Relaxed point defects in LaO2 (C2/m)

Each is one defect in a periodic cell, named by the atoms that it adds and removes. Nearby atoms may have rearranged, and its site needn't be the most stable one. Unless it was free, the lattice is the bulk crystal's, which may come from another functional.

La in place of one O atom (La19O35, charge +1), loosely relaxed in r2SCAN:
54
Lattice="-5.9627 4.1258 -6.565 4.2544 -6.1888 -6.6597 -4.2544 -6.1888 6.6597" pbc="T T T"
O -3.066 0.07 -9.186
O -3.212 -4.187 -8.995
La -0.889 -4.127 -8.396
La -4.205 -2.015 -8.389
La -4.474 -6.154 -8.329
O -5.066 -0.059 -7.387
O -1.984 -6.186 -7.123
O 1.38 -4.145 -7.126
O -1.92 -2.013 -7.135
O -5.369 -4.093 -7.024
O 3.743 -6.192 -6.157
O -3.097 -6.172 -6.135
O 0.273 -4.135 -6.121
O -3.029 -2.138 -6.144
La -0.605 -6.28 -4.964
La -4.279 -0.037 -5.034
La -4.102 -8.211 -4.874
La -0.732 -2.107 -4.855
La -4.039 -4.09 -4.807
O -5.088 -6.116 -4.26
O -1.685 -4.211 -4.264
O -5.299 -2.025 -4.274
O -5.127 2.072 -4.256
O -1.791 -8.288 -4.219
O 1.687 -6.12 -4.243
O -2.016 -0.219 -4.126
O -0.568 -6.356 -2.49
O -4.215 0.032 -2.463
O -4.105 -8.233 -2.419
O -0.669 -2.09 -2.386
O -7.613 -1.961 -2.402
O -3.985 -3.97 -2.258
O -0.95 -10.419 -2.12
La -5.17 -6.208 -1.871
La -1.23 -4.28 -1.9
La -5.349 -1.859 -1.916
La -1.808 -8.214 -1.715
La -8.55 -4.184 -1.724
La -1.962 -0.204 -1.581
O -2.899 -6.185 -0.488
O -6.111 -4.01 -0.358
O -9.63 -2.104 -0.413
O -3.422 -1.525 -0.011
La -3.536 -3.756 0.065
O -0.559 -8.177 0.487
O -4.013 -6.203 0.506
O -7.31 -4.123 0.524
O -1.365 -3.968 0.598
La -1.525 -10.262 1.703
La -1.654 -6.161 1.787
La -1.462 -1.955 1.893
La -5.468 -4.331 2.294
O -2.666 -8.225 2.377
O -3.157 -4.025 2.535

La in place of one O atom (La19O35, charge +3), loosely relaxed in r2SCAN:
54
Lattice="-5.9627 4.1258 -6.565 4.2544 -6.1888 -6.6597 -4.2544 -6.1888 6.6597" pbc="T T T"
O -3.244 -4.145 -8.986
O -3.32 0.05 -8.952
La -0.902 -4.101 -8.361
La -4.299 -2.091 -8.357
La -4.43 -6.155 -8.335
O -2.016 -6.185 -7.137
O 1.425 -4.139 -7.131
O -1.979 -2.028 -7.117
O -5.532 -0.008 -7.054
O -5.394 -4.111 -7.048
O -3.13 -6.2 -6.154
O 3.731 -6.159 -6.138
O 0.313 -4.145 -6.135
O -3.095 -2.057 -6.127
La -0.584 -6.338 -5.028
La -4.107 -4.124 -4.86
La 2.661 -4.082 -4.883
La -0.735 -2.068 -4.903
La -4.192 -0.023 -4.857
La -4.114 -8.181 -4.83
O -1.706 -4.221 -4.417
O -1.796 -8.305 -4.219
O -5.203 -6.107 -4.167
O 1.69 -6.15 -4.211
O -5.272 -2.056 -4.231
O -5.102 2.099 -4.205
O -1.946 -0.158 -4.091
O -0.607 -6.344 -2.547
O -4.132 -8.199 -2.363
O -0.729 -2.129 -2.407
O -7.635 -1.991 -2.398
O -4.208 0.023 -2.426
O -3.964 -4.001 -2.282
O -0.85 -10.404 -2.216
La -1.455 -4.31 -2.184
La -5.361 -1.889 -1.884
La -5.282 -6.208 -1.806
La -1.824 -8.243 -1.729
La -8.641 -4.092 -1.701
La -1.933 -0.154 -1.588
O -2.83 -6.155 -0.476
O -6.026 -3.992 -0.367
O -9.65 -2.09 -0.394
La -3.413 -3.774 0.011
O -3.385 -1.566 0.006
O -0.774 -4.022 0.395
O -0.557 -8.225 0.49
O -3.984 -6.18 0.467
O -7.237 -4.144 0.499
La -1.598 -6.246 1.786
La -1.414 -1.899 1.916
La -5.379 -4.3 2.214
O -2.858 -4.013 2.283
O -2.683 -8.214 2.41

La in place of one O atom (La19O35, charge -1), loosely relaxed in r2SCAN:
54
Lattice="-5.9627 4.1258 -6.565 4.2544 -6.1888 -6.6597 -4.2544 -6.1888 6.6597" pbc="T T T"
O -1.098 -4.063 -10.584
O -3.352 -4.108 -8.869
O -3.216 0.077 -8.913
La -4.499 -6.196 -8.413
La -0.975 -4.095 -8.252
La -4.258 -2.029 -8.349
O -2.088 -6.243 -7.152
O -5.431 -4.08 -7.076
O 1.483 -4.11 -7.143
O -1.955 -1.979 -7.087
O -5.482 -0.113 -7.092
O -3.224 -6.241 -6.182
O 3.721 -6.175 -6.122
O 0.381 -4.123 -6.124
O -3.092 -2.002 -6.118
La -0.554 -6.401 -5.134
La -4.059 -4.098 -4.884
La -4.184 -8.288 -4.808
La -0.747 -1.91 -4.83
La -4.394 0.052 -4.762
O -1.658 -4.284 -4.594
O -1.863 -8.262 -4.305
O -5.384 -2.103 -4.263
O 1.778 -6.075 -4.228
O -5.164 -6.074 -4.116
O -2.189 -0.201 -3.973
O -0.421 -6.407 -2.767
O -3.665 -3.79 -2.568
O -7.661 -2.06 -2.377
O -0.865 -10.43 -2.349
O -4.126 -8.234 -2.332
La -1.372 -4.36 -2.334
O -0.653 -2.071 -2.336
O -4.294 0.043 -2.273
La -5.32 -2.019 -1.879
La -1.785 -8.145 -1.82
La -5.115 -6.179 -1.733
La -1.96 -0.138 -1.596
La -8.56 -4.122 -1.508
O -2.547 -6.004 -1.04
O -5.463 -3.996 -0.58
O -9.674 -2.029 -0.397
La -3.288 -4.005 0.001
O -3.345 -1.646 0.046
O -0.681 -3.98 0.368
O -0.596 -8.243 0.465
O -7.766 -4.231 0.816
O -4.186 -6.078 1.051
La -1.547 -10.23 1.799
La -1.736 -6.309 1.768
La -5.623 -4.38 1.965
La -1.531 -1.91 1.955
O -2.729 -3.971 2.342
O -2.672 -8.276 2.454

La in place of one O atom (La19O35, charge -3), loosely relaxed in r2SCAN:
54
Lattice="-5.9627 4.1258 -6.565 4.2544 -6.1888 -6.6597 -4.2544 -6.1888 6.6597" pbc="T T T"
O -1.05 -3.994 -10.59
O -2.999 0.13 -9.041
O -3.277 -4.129 -8.841
La -4.551 -6.174 -8.602
La -4.181 -1.909 -8.352
La -0.947 -4.111 -8.266
La -4.337 1.971 -8.225
O -5.306 -0.109 -7.397
O -2.007 -6.29 -7.164
O 1.448 -4.139 -7.168
O -5.359 -4.117 -7.148
O -1.863 -1.919 -7.103
O -3.237 -6.257 -6.32
O 3.696 -6.198 -6.204
O -3.009 -2.083 -6.15
O 0.357 -4.175 -6.13
La -0.514 -6.499 -5.087
La -4.227 -8.264 -4.888
La -3.949 -4.171 -4.949
La -4.58 0.033 -4.926
La -0.734 -1.866 -4.805
La 2.73 -8.048 -4.646
O -1.593 -4.324 -4.52
O -2.006 -8.186 -4.302
O -5.223 -2.26 -4.289
O -5.111 -6.102 -4.228
O 1.752 -6.009 -4.217
O -2.272 -0.235 -4.075
O -0.425 -6.415 -2.733
O -3.704 -4.032 -2.546
O -0.722 -2.082 -2.395
O -7.62 -2.045 -2.44
O -4.354 0.013 -2.36
O -0.955 -10.46 -2.301
O -4.101 -8.184 -2.32
La -1.35 -4.397 -2.228
La -1.766 -8.174 -1.854
La -5.28 -2.066 -1.904
La -4.997 -6.071 -1.838
La -2.013 -0.162 -1.67
O -2.453 -6.08 -0.793
O -9.692 -2.025 -0.478
O -5.37 -3.991 -0.443
O -3.289 -1.597 -0.127
La -3.193 -3.955 0.23
O -0.52 -8.367 0.385
O -7.868 -4.221 0.696
O -3.979 -5.88 1.498
O -1.084 -4.151 1.477
La -1.525 -10.259 1.734
La -1.572 -6.472 1.675
La -5.755 -4.334 1.986
O -2.698 -8.391 2.424
O -3.541 -3.089 2.409

La in place of one O atom (La19O35, charge -2, atomic moments summing to 0.9 μB), loosely relaxed in r2SCAN:
54
Lattice="-5.9627 4.1258 -6.565 4.2544 -6.1888 -6.6597 -4.2544 -6.1888 6.6597" pbc="T T T"
O -2.974 0.082 -9.136
O -3.211 -4.144 -8.909
La -4.542 -6.135 -8.46
La -4.127 -1.954 -8.413
La -0.906 -4.116 -8.337
O -5.109 -0.081 -7.432
O -2.015 -6.24 -7.144
O -5.347 -4.068 -7.085
O 1.394 -4.139 -7.127
O -1.859 -1.943 -7.112
O -3.171 -6.195 -6.203
O 3.748 -6.199 -6.191
O -2.999 -2.102 -6.156
O 0.286 -4.127 -6.108
La -0.555 -6.359 -5.037
La -4.504 -0.02 -5.009
La -4.157 -8.234 -4.881
La -3.954 -4.116 -4.851
La -0.746 -1.935 -4.788
O -1.906 -8.206 -4.274
O 1.757 -6.053 -4.289
O -1.633 -4.265 -4.342
O -5.282 -2.166 -4.302
O -5.056 -6.089 -4.222
O -5.236 2.097 -4.106
O -2.276 -0.271 -4.013
O -0.399 -6.367 -2.667
O -7.657 -1.944 -2.509
O -4.109 -8.23 -2.399
O -3.82 -3.952 -2.381
O -0.663 -2.076 -2.355
O -4.345 0.011 -2.358
O -0.982 -10.488 -2.177
La -1.277 -4.368 -2.007
La -5.353 -1.986 -1.917
La -1.764 -8.134 -1.822
La -5.02 -6.142 -1.826
La -8.512 -4.208 -1.655
La -2.019 -0.224 -1.595
O -2.543 -6.111 -0.86
O -5.797 -4.007 -0.513
O -9.626 -2.072 -0.452
O -3.377 -1.625 -0.049
La -3.416 -3.97 0.161
O -0.531 -8.296 0.422
O -7.65 -4.201 0.691
O -1.189 -4.096 0.909
O -4.104 -5.954 1.328
La -1.653 -6.384 1.631
La -1.494 -10.264 1.706
La -1.537 -1.946 1.936
La -5.665 -4.389 2.185
O -2.661 -8.351 2.409
O -3.392 -3.384 2.522

O in place of one La atom (La17O37, charge +1, atomic moments summing to 1.7 μB), loosely relaxed in r2SCAN:
54
Lattice="-5.9627 4.1258 -6.565 4.2544 -6.1888 -6.6597 -4.2544 -6.1888 6.6597" pbc="T T T"
O -3.356 -4.146 -8.954
O -3.336 0.017 -8.938
La -1.015 -4.196 -8.471
La -4.342 -2.057 -8.378
La -4.326 -6.194 -8.319
O -1.895 -6.145 -7.193
O -1.875 -2.058 -7.222
O 1.385 -4.069 -7.134
O -5.431 -0.044 -7.066
O -5.395 -4.107 -7.018
O 3.768 -6.185 -6.18
O -2.961 -5.938 -6.204
O -2.977 -2.08 -6.205
O 0.278 -4.107 -6.142
La -0.722 -6.085 -4.884
La -4.117 -4.135 -4.775
La 2.693 -4.096 -4.794
La -0.725 -2.057 -4.835
La -4.182 0 -4.828
O 1.587 -6.163 -4.26
O -2.208 -8.249 -4.172
O -1.736 -4.105 -4.158
O -5.208 -2.071 -4.174
O -1.798 -0.004 -4.178
O -3.58 -8.258 -4.073
O -5.385 1.804 -4.091
O -5.344 -5.928 -4.046
O -3.952 -8.267 -2.733
O -0.743 -6.291 -2.455
O -0.744 -10.273 -2.402
O -4.109 -0.035 -2.354
O -4.062 -4.089 -2.31
O -7.554 -2.057 -2.296
O -0.751 -2.031 -2.315
La -5.239 -6.107 -1.779
La -1.89 -0.005 -1.814
La -8.623 -4.114 -1.652
La -1.791 -4.145 -1.744
La -5.204 -2.076 -1.728
La -1.646 -8.255 -1.575
O -2.898 -6.305 -0.467
O -6.173 -4.166 -0.5
O -2.917 -2.028 -0.366
O -9.667 -1.973 -0.27
O -3.978 -6.187 0.549
O -7.259 -4.33 0.47
O -0.6 -4.194 0.475
O -0.535 -8.217 0.555
O -4.06 -2.081 0.602
La -1.597 -6.194 1.846
La -5.001 -4.218 1.794
La -1.605 -2.091 1.828
O -2.704 -4.146 2.435
O -2.677 -8.243 2.454

O in place of one La atom (La17O37, charge -1), loosely relaxed in r2SCAN:
54
Lattice="-5.9627 4.1258 -6.565 4.2544 -6.1888 -6.6597 -4.2544 -6.1888 6.6597" pbc="T T T"
O -3.348 -4.136 -8.956
O -3.351 -0.012 -8.946
La -0.984 -4.195 -8.485
La -4.351 -2.066 -8.361
La -4.363 -6.24 -8.3
O -1.895 -6.169 -7.207
O -1.882 -2.068 -7.201
O 1.34 -4.017 -7.127
O -5.408 -4.114 -7.028
O -5.422 -0.041 -7.042
O 3.607 -6.186 -6.234
O -2.964 -5.86 -6.232
O -2.987 -2.089 -6.19
O 0.245 -4.139 -6.123
La -0.789 -6.149 -4.858
La 2.676 -4.151 -4.833
La -4.129 -4.144 -4.786
La -0.728 -2.076 -4.819
La -4.138 -0.009 -4.81
O 1.531 -6.185 -4.228
O -1.758 -4.127 -4.154
O -5.199 -2.071 -4.19
O -1.752 -0.026 -4.159
O -2.057 -8.318 -4.143
O -5.38 1.756 -4.086
O -5.405 -5.883 -4.043
O -3.403 -7.77 -3.937
O -3.941 -8.251 -2.643
O -0.734 -10.255 -2.405
O -0.744 -6.246 -2.413
O -4.064 -4.09 -2.334
O -7.529 -2.061 -2.327
O -0.744 -2.095 -2.343
O -4.082 -0.045 -2.341
La -5.254 -6.111 -1.777
La -1.793 -4.143 -1.733
La -5.183 -2.068 -1.735
La -1.786 0 -1.725
La -1.692 -8.253 -1.643
La -8.629 -4.089 -1.618
O -2.884 -6.246 -0.456
O -6.152 -4.125 -0.534
O -9.75 -2.039 -0.467
O -2.907 -2.082 -0.382
O -7.201 -4.543 0.418
O -0.566 -8.218 0.529
O -3.989 -6.2 0.546
O -0.599 -4.19 0.489
O -4.052 -2.085 0.584
La -1.609 -6.19 1.836
La -5.034 -4.198 1.816
La -1.577 -2.057 1.813
O -2.685 -8.245 2.447
O -2.709 -4.156 2.432

O in place of one La atom (La17O37, charge -3), loosely relaxed in r2SCAN:
54
Lattice="-5.9627 4.1258 -6.565 4.2544 -6.1888 -6.6597 -4.2544 -6.1888 6.6597" pbc="T T T"
O -3.345 -4.118 -8.982
O -3.342 -0.018 -9.01
La -0.975 -4.164 -8.482
La -4.393 -6.231 -8.355
La -4.404 -2.061 -8.405
O -1.929 -6.174 -7.241
O 1.454 -4.251 -7.166
O -5.454 -4.134 -7.141
O -5.42 0.033 -7.118
O -2.132 -2.056 -7.042
O 3.632 -6.231 -6.301
O -3.029 -5.943 -6.267
O 0.323 -4.228 -6.194
O -3.311 -2.065 -6.122
La -0.716 -2.071 -4.957
La -0.778 -6.208 -4.91
La 2.69 -4.164 -4.935
La -4.176 -4.133 -4.862
La -4.164 0.013 -4.85
O 1.572 -6.199 -4.268
O -1.805 -4.092 -4.28
O -1.786 -0.045 -4.271
O -1.485 -8.246 -4.202
O -5.267 -2.056 -4.223
O -5.394 -5.91 -4.139
O -5.403 1.779 -4.122
O -4.123 -8.242 -2.69
O -0.695 -2.088 -2.488
O -0.744 -10.343 -2.429
O -0.758 -6.148 -2.425
O -4.094 -4.086 -2.415
O -7.55 -2.065 -2.389
O -4.104 -0.05 -2.397
La -1.793 -8.258 -1.869
La -5.235 -6.151 -1.831
La -1.797 -4.09 -1.84
La -5.201 -2.064 -1.808
La -1.779 -0.036 -1.818
La -8.621 -4.098 -1.714
O -4.142 -8.248 -1.189
O -6.172 -4.132 -0.591
O -2.815 -6.036 -0.498
O -9.733 -2.091 -0.544
O -2.817 -2.081 -0.549
O -0.621 -8.213 0.407
O -7.257 -4.431 0.376
O -0.594 -4.153 0.416
O -3.946 -2.072 0.431
O -3.936 -6.095 0.484
La -1.619 -6.17 1.734
La -5.029 -4.107 1.765
La -1.579 -2.053 1.759
O -2.669 -8.242 2.344
O -2.676 -4.127 2.402

O in place of one La atom (La17O37, charge -5), loosely relaxed in r2SCAN:
54
Lattice="-5.9627 4.1258 -6.565 4.2544 -6.1888 -6.6597 -4.2544 -6.1888 6.6597" pbc="T T T"
O -3.373 -4.09 -8.966
O -3.289 -0.057 -9.017
La -0.943 -4.074 -8.525
La -4.422 -2.086 -8.406
La -4.351 -6.195 -8.346
O -1.903 -6.058 -7.235
O 1.479 -4.284 -7.103
O -5.41 -4.146 -7.076
O -5.391 0.087 -7.136
O -2.253 -2.045 -6.983
O 3.662 -6.206 -6.296
O -3.017 -5.948 -6.248
O 0.343 -4.312 -6.135
O -3.466 -2.039 -6.102
La -0.585 -2.066 -5.135
La -0.86 -6.24 -4.867
La 2.748 -4.216 -4.899
La -4.162 -4.099 -4.793
La -4.185 0.028 -4.815
O 1.555 -6.213 -4.268
O -1.813 -4.027 -4.305
O -1.806 -0.084 -4.314
O -2.164 -8.284 -4.125
O -5.314 -5.979 -4.097
O -5.209 -2.035 -4.099
O -5.52 1.769 -4.144
O -3.42 -8.404 -3.341
O -0.449 -2.075 -2.679
O -0.724 -10.272 -2.403
O -0.783 -6.219 -2.436
O -4.054 -4.099 -2.358
O -4.064 0.032 -2.371
O -7.499 -2.035 -2.325
La -1.714 -3.977 -1.867
La -1.696 -0.124 -1.859
La -5.133 -6.217 -1.793
La -8.508 -4.087 -1.753
La -1.932 -8.262 -1.628
La -4.969 -2.034 -1.536
O -4.263 -8.241 -1.019
O -2.544 -2.066 -0.87
O -6.126 -4.222 -0.566
O -9.691 -2.104 -0.528
O -2.762 -6.009 -0.427
O -7.253 -4.367 0.399
O -0.546 -4.218 0.403
O -0.544 -8.215 0.509
O -3.887 -5.999 0.556
O -4.425 -2.061 0.917
La -1.739 -2.054 1.615
La -1.534 -6.122 1.826
La -5.098 -4.074 1.839
O -2.496 -8.237 2.258
O -2.678 -4.11 2.431

O in place of one La atom (La17O37, charge +2, atomic moments summing to 0.9 μB), loosely relaxed in r2SCAN:
54
Lattice="-5.9627 4.1258 -6.565 4.2544 -6.1888 -6.6597 -4.2544 -6.1888 6.6597" pbc="T T T"
O -3.314 -4.181 -8.947
O -3.32 0.024 -8.938
La -0.972 -4.165 -8.517
La -4.408 -6.194 -8.419
La -4.303 -2.055 -8.335
O -1.869 -2.071 -7.22
O -2.009 -6.172 -7.06
O 1.386 -4.06 -7.133
O -5.421 -0.035 -7.065
O -5.37 -4.137 -7.018
O 3.741 -6.161 -6.21
O -3.006 -6.095 -6.156
O 0.273 -4.141 -6.155
O -2.961 -2.087 -6.195
La -0.631 -6.091 -4.796
La -0.723 -2.07 -4.839
La -4.189 0 -4.835
La -4.133 -4.097 -4.743
O -2.186 -8.211 -4.173
O 1.627 -6.177 -4.224
O -1.749 -4.141 -4.179
O -5.204 -2.075 -4.168
O -1.82 -0.012 -4.186
O -3.555 -8.249 -4.085
O -5.365 1.841 -4.111
O -5.322 -5.918 -4.043
O -3.935 -8.252 -2.744
O -0.774 -10.26 -2.435
O -0.698 -6.287 -2.421
O -4.071 -4.071 -2.307
O -7.557 -2.034 -2.302
O -0.763 -2.049 -2.332
O -4.154 -0.018 -2.32
La -5.234 -6.108 -1.769
La -1.893 -0.016 -1.813
La -8.635 -4.118 -1.673
La -1.783 -4.149 -1.737
La -5.197 -2.087 -1.738
La -1.642 -8.247 -1.563
O -2.898 -6.302 -0.466
O -6.193 -4.157 -0.507
O -2.925 -2.034 -0.368
O -9.703 -1.933 -0.309
O -3.98 -6.192 0.547
O -7.271 -4.302 0.46
O -0.59 -4.193 0.475
O -0.509 -8.212 0.556
O -4.073 -2.05 0.594
La -1.599 -6.186 1.834
La -5.029 -4.22 1.772
La -1.592 -2.102 1.8
La -1.541 -10.276 1.871
O -2.667 -8.239 2.446
O -2.725 -4.137 2.41

O in place of one La atom (La17O37, charge -2, atomic moments summing to 0.8 μB), loosely relaxed in r2SCAN:
54
Lattice="-5.9627 4.1258 -6.565 4.2544 -6.1888 -6.6597 -4.2544 -6.1888 6.6597" pbc="T T T"
O -3.354 -4.123 -8.99
O -3.338 -0.015 -9.009
La -0.988 -4.151 -8.496
La -4.351 -6.192 -8.375
La -4.413 -2.06 -8.413
O -1.934 -6.168 -7.246
O 1.475 -4.314 -7.142
O -5.452 -4.135 -7.141
O -2.139 -2.054 -7.059
O -5.433 0.037 -7.138
O -3.028 -5.978 -6.262
O 3.776 -6.218 -6.24
O 0.332 -4.249 -6.199
O -3.307 -2.061 -6.134
La -0.728 -2.066 -4.976
La -0.788 -6.218 -4.908
La -4.172 -4.135 -4.864
La 2.671 -4.126 -4.898
La -4.206 0.027 -4.892
O 1.587 -6.199 -4.284
O -1.795 -4.071 -4.276
O -1.841 -0.044 -4.294
O -1.439 -8.277 -4.18
O -5.282 -2.056 -4.221
O -5.388 -5.926 -4.148
O -5.425 1.806 -4.148
O -4.114 -8.252 -2.669
O -0.686 -2.027 -2.46
O -0.714 -10.425 -2.392
O -0.762 -6.14 -2.427
O -4.099 -4.077 -2.412
O -7.583 -2.072 -2.367
O -4.132 -0.043 -2.434
La -1.768 -8.269 -1.873
La -1.875 -0.043 -1.93
La -5.206 -6.162 -1.836
La -1.802 -4.083 -1.843
La -5.239 -2.075 -1.803
La -8.594 -4.138 -1.749
O -4.106 -8.277 -1.181
O -6.189 -4.155 -0.579
O -2.805 -2.028 -0.555
O -2.815 -6.041 -0.506
O -9.657 -2.059 -0.352
O -0.615 -8.214 0.408
O -7.298 -4.319 0.392
O -0.597 -4.154 0.404
O -3.94 -2.076 0.412
O -3.936 -6.092 0.475
La -1.63 -6.174 1.732
La -5.041 -4.12 1.756
La -1.622 -2.086 1.774
O -2.677 -8.249 2.338
O -2.677 -4.123 2.398

O in place of one La atom (La17O37, charge -4, atomic moments summing to 0.9 μB), loosely relaxed in r2SCAN:
54
Lattice="-5.9627 4.1258 -6.565 4.2544 -6.1888 -6.6597 -4.2544 -6.1888 6.6597" pbc="T T T"
O -3.375 -4.052 -8.96
O -3.367 -0.001 -9.02
La -0.944 -4.05 -8.543
La -4.427 -2.049 -8.373
La -4.345 -6.179 -8.313
O -1.901 -6.043 -7.201
O 1.426 -4.206 -7.084
O -5.412 0.05 -7.097
O -5.426 -4.087 -7.047
O -2.116 -2.025 -7.045
O 3.648 -6.17 -6.25
O -3.01 -5.935 -6.209
O 0.273 -4.175 -6.137
O -3.27 -2.037 -6.088
La -0.828 -6.181 -4.867
La 2.735 -4.16 -4.876
La -0.689 -2.045 -4.947
La -4.169 -4.096 -4.797
La -4.15 0.07 -4.811
O 1.516 -6.157 -4.255
O -1.8 -4.069 -4.249
O -5.213 -2.005 -4.16
O -1.764 -0.056 -4.204
O -2.057 -8.246 -4.094
O -5.329 -5.944 -4.071
O -5.514 1.774 -4.14
O -2.857 -9.434 -3.735
O -0.586 -2.077 -2.526
O -0.798 -6.219 -2.431
O -4.058 -4.037 -2.377
O -4.075 0.024 -2.371
O -0.635 -10.282 -2.324
O -7.501 -2.021 -2.338
La -1.769 -4.047 -1.802
La -1.741 -0.029 -1.783
La -1.937 -8.292 -1.686
La -5.251 -6.11 -1.736
La -8.575 -4.059 -1.699
La -5.087 -1.993 -1.655
O -4.231 -8.147 -1.648
O -2.638 -2.048 -0.688
O -6.14 -4.054 -0.583
O -9.7 -2.108 -0.473
O -2.825 -6.037 -0.408
O -7.16 -4.682 0.278
O -0.583 -4.187 0.432
O -0.6 -8.192 0.494
O -3.964 -6.084 0.558
O -4.297 -2.019 0.765
La -1.7 -2.033 1.702
La -1.579 -6.116 1.811
La -5.092 -4.093 1.835
O -2.601 -8.214 2.35
O -2.692 -4.106 2.429
